Relaxed structures: amorphous Ta50Ti38Bi12 oxide

A learned potential made each cell by melting and quenching, and DFT then relaxed it at 0 K.

A cell of the glass, with its volume free (Bi4O70Ta16Ti12), relaxed in r2SCAN+rVV10:
102
Lattice="11.0466 0 0 0 11.0466 0 0 0 11.0466" pbc="T T T"
Ta 10.454 6.901 0.082
Ti 1.474 4.049 0.23
O 3.94 3.348 0.254
O 10.976 5.038 0.304
Ta 0.955 0.714 0.396
O 8.574 5.99 0.419
O 5.911 1.427 0.647
O 3.468 7.943 0.738
Ti 6.661 10.866 0.845
Ta 4.558 5.062 0.869
O 7.017 8.736 0.863
O 10.951 10.116 1.026
O 8.512 0.241 1.209
O 5.834 6.671 1.258
O 0.795 7.317 1.632
O 10.599 1.86 1.671
O 9.541 7.763 1.72
Ta 7.648 7.039 1.82
O 1.775 3.774 1.93
O 1.851 1.078 2.08
O 5.476 4.06 2.255
O 3.53 5.789 2.297
Ta 2.652 7.482 2.404
O 8.131 2.65 2.611
Ta 10.92 8.921 2.632
Ti 9.214 1.207 2.743
O 6.35 10.677 2.748
O 1.685 9.25 2.935
O 7.539 5.501 2.965
Bi 4.466 0.73 3.143
Ta 0.936 2.545 3.149
O 9.542 10.197 3.225
Ti 6.878 3.79 3.29
O 7.51 8.13 3.414
O 11.037 4.259 3.718
O 3.761 8.026 3.887
O 1.667 6.571 4.04
O 10.539 1.637 4.149
O 5.735 2.167 4.075
O 10.635 7.927 4.303
Ta 7.797 9.834 4.264
O 2.167 2.324 4.505
O 8.288 0.738 4.672
Ta 10.911 5.853 4.668
O 9.109 5.965 5.049
O 3.992 0.155 5.178
O 6.855 4.133 5.226
O 6.268 9.742 5.377
Bi 7.077 6.421 5.481
Ta 2.888 7.359 5.482
O 8.746 9.045 5.606
Ti 5.874 2.641 5.819
O 3.365 5.602 5.784
O 10.907 10.657 5.89
Ta 9.728 1.192 6.008
Ti 10.648 8.913 6.089
O 1.349 8.143 6.231
O 9.506 3.087 6.348
O 4.248 3.156 6.286
O 0.295 5.324 6.404
Bi 2.56 1.628 6.543
O 4.225 8.373 6.47
Ta 4.868 10.129 6.565
O 6.079 1.132 6.827
O 0.365 1.78 6.995
O 5.424 5.737 7.203
Ta 0.015 3.662 7.402
Ti 3.668 4.71 7.409
O 8.673 0.58 7.469
O 7.702 6.819 7.483
O 2.021 3.633 7.579
O 10.035 8.572 7.742
O 3.245 10.599 7.702
O 2.764 6.165 8.252
O 5.736 10.227 8.303
Ti 7.121 0.629 8.44
O 7.804 4.62 8.738
Ti 8.839 7.634 8.704
O 4.839 4.034 8.782
Ta 6.253 5.632 8.889
O 10.42 3.683 9.08
O 7.041 2.164 9.347
O 9.869 6.332 9.306
O 4.396 1.32 9.402
O 3.938 8.549 9.371
Ta 3.892 10.553 9.517
O 6.803 7.436 9.651
Ta 2.78 7.097 9.854
O 7.673 10.686 10.013
O 10.481 0.555 10.131
O 0.997 7.56 10.133
O 4.73 6.288 10.203
Ti 5.331 2.688 10.251
O 9.45 8.553 10.356
Bi 8.649 3.871 10.5
O 1.38 2.352 10.598
O 2.312 10.743 10.554
O 6.273 4.395 10.779
Ti 9.365 10.399 10.78
Ti 5.547 8.076 10.902
O 2.624 5.462 10.959
O 5.134 10.034 10.995

A cell of the glass, with its volume free (Bi4O70Ta16Ti12), relaxed in r2SCAN+rVV10:
102
Lattice="11.3476 0 0 0 11.3476 0 0 0 11.3476" pbc="T T T"
O 10.651 3.59 0.255
O 8.904 6.219 0.29
O 1.001 5.992 0.507
O 4.556 4.614 0.644
O 2.879 8.42 0.58
O 1.377 1.323 0.806
O 4.509 1.916 1.235
Bi 10.407 9.527 1.188
O 4.721 10.105 1.435
O 8.809 2.248 1.825
Ta 3.372 3.456 1.957
O 10.733 7.55 2.051
O 10.517 0.314 2.198
Bi 6.555 3.269 2.184
Ta 9.047 6.429 2.209
Ta 2.789 9.328 2.234
O 0.99 10.035 2.192
O 7.69 7.728 2.272
O 2.145 4.845 2.431
O 10.698 5.133 2.447
Ti 0.931 6.19 2.41
O 6.733 0.547 2.527
Ta 1.041 0.807 2.597
O 8.223 4.738 2.574
O 2.991 11.25 2.563
Ti 8.732 0.478 2.823
Ti 9.939 3.52 2.873
O 8.799 9.962 2.935
O 0.024 2.472 3.062
O 2.02 7.665 3.071
Ta 5.157 11.01 3.099
O 2.528 2.22 3.211
O 4.659 3.952 3.151
O 3.952 9.329 3.813
Ta 8.063 8.528 4.082
O 6.252 9.736 4.082
O 9.26 7.113 4.165
O 6.942 2.851 4.322
O 1.367 0.449 4.518
O 4.643 0.944 4.471
O 9.012 0.905 4.491
O 0.808 5.855 4.548
O 9.81 3.965 4.646
O 6.652 7.411 4.88
O 3.824 7.079 5.046
Ti 1.982 7.222 5.068
Ta 2.919 1.882 5.201
Ta 5.083 8.433 5.224
O 1.732 3.334 5.508
O 1.475 8.968 5.461
Ta 0.041 4.185 5.617
Ta 6.115 2.091 5.744
O 8.491 9.508 5.709
O 6.936 0.439 6.036
O 4.33 2.76 6.125
O 10.701 10.984 6.143
Ti 8.765 11.274 6.077
Ta 1.143 10.69 6.158
O 4.635 9.784 6.517
O 2.507 0.715 6.616
O 10.798 2.776 6.828
O 2.066 6.604 6.835
O 11.101 5.357 7.016
O 6.903 2.94 7.238
O 5.792 7.662 7.24
Bi 7.535 6.346 7.264
O 9.004 0.825 7.761
O 1.197 10.287 8.043
O 10.965 7.752 8.08
Ti 5.488 9.279 8.053
Ta 0.908 6.323 8.25
Ti 10.192 2.096 8.357
O 7.01 10.097 8.361
O 6.766 5.114 8.776
O 8.345 7.316 8.905
O 9.736 10.123 9.051
Ta 6.886 3.278 9.163
O 8.978 3.259 9.194
Ta 0.025 9.304 9.183
O 0.419 1.813 9.293
O 1.973 5 9.314
O 1.731 7.854 9.375
O 6.798 1.265 9.483
O 4.917 3.327 9.506
O 4.416 9.284 9.54
O 10.882 5.5 9.611
Ta 8.115 11.149 9.601
O 4.132 6.419 9.997
O 3.122 0.574 10.115
Ti 9.586 6.777 10.083
Ti 3.324 8.009 10.235
Ta 3.777 4.566 10.322
Ti 1.394 0.734 10.435
O 9.431 1.082 10.498
O 10.615 8.151 10.667
O 0.674 10.382 10.709
Ti 0.702 4.58 10.884
Bi 4.982 0.396 11.126
O 7.375 3.356 11.108
Ti 9.113 2.685 11.221
O 7.657 10.435 11.171
O 2.364 3.624 11.33
